Relaxed surfaces of Zr2CuN3 (R-3m)

Miller indices refer to the conventional cell with roughly a = 3.3 Å, c = 26.3 Å. A slab's termination, or an adsorbate's site, needn't be the most stable one. Unless it was free, the lattice is the bulk crystal's, which may come from another functional.

A (1 0 -1 10) slab (6 Cu, 18 N and 12 Zr atoms), relaxed in r2SCAN:
36
Lattice="3.3194 0 0 0 12.6873 0 0 0 25.4103" pbc="T T F"
N 0 6.866 7.507
Zr 1.66 5.62 7.783
N 0 4.004 8.144
N 0 1.028 8.486
Zr 1.66 2.269 8.533
Cu 1.66 11.065 8.675
Zr 0 7.919 9.255
N 1.66 9.263 9.28
N 1.66 6.192 9.816
Cu 0 12.494 9.835
N 1.66 3.134 10.433
Zr 0 4.434 10.365
Zr 1.66 10.008 11.294
N 0 11.34 11.309
N 0 8.382 11.719
Cu 1.66 2.011 11.876
Zr 1.66 6.744 12.145
N 0 5.439 12.216
N 1.66 0.735 13.194
Zr 0 12.117 13.265
Cu 0 4.163 13.534
N 1.66 10.479 13.691
N 1.66 7.521 14.101
Zr 0 8.854 14.116
Zr 1.66 1.74 15.045
N 0 3.04 14.977
Cu 1.66 6.368 15.576
N 0 12.67 15.595
N 0 9.598 16.13
Zr 1.66 10.942 16.156
Cu 0 7.796 16.735
Zr 0 3.905 16.877
N 1.66 5.146 16.924
N 1.66 2.17 17.267
Zr 0 0.554 17.627
N 1.66 11.995 17.904

A (0001) slab (8 Cu, 24 N and 16 Zr atoms), relaxed in r2SCAN:
48
Lattice="5.7493 0 0 0 6.6387 0 0 0 31.6314" pbc="T T F"
Cu 0.768 1.783 8.312
Cu 0.768 5.103 8.312
N 5.559 0.124 9.062
N 5.559 3.443 9.062
N 2.599 1.783 9.184
N 2.599 5.103 9.184
Zr 4.492 1.783 10.023
Zr 4.492 5.103 10.023
Zr 1.712 0.124 10.171
Zr 1.712 3.443 10.171
N 3.625 0.124 11.492
N 3.625 3.443 11.492
N 0.728 1.783 11.559
N 0.728 5.103 11.559
Zr 5.521 0.124 12.941
Zr 5.521 3.443 12.941
Zr 2.646 1.783 12.982
Zr 2.646 5.103 12.982
N 1.693 0.124 13.846
N 4.561 1.783 13.844
N 1.693 3.443 13.846
N 4.561 5.103 13.844
Cu 1.693 0.124 15.685
Cu 4.568 1.783 15.685
Cu 1.693 3.443 15.685
Cu 4.568 5.103 15.685
N 1.693 0.124 17.523
N 4.574 1.783 17.526
N 1.693 3.443 17.523
N 4.574 5.103 17.526
Zr 3.615 0.124 18.428
Zr 0.741 1.783 18.387
Zr 3.615 3.443 18.428
Zr 0.741 5.103 18.387
N 2.658 1.783 19.811
N 2.658 5.103 19.811
N 5.51 0.124 19.878
N 5.51 3.443 19.878
Zr 1.674 0.124 21.198
Zr 1.674 3.443 21.198
Zr 4.644 1.783 21.347
Zr 4.644 5.103 21.347
N 0.787 1.783 22.186
N 0.787 5.103 22.186
N 3.577 0.124 22.308
N 3.577 3.443 22.308
Cu 2.618 1.783 23.058
Cu 2.618 5.103 23.058
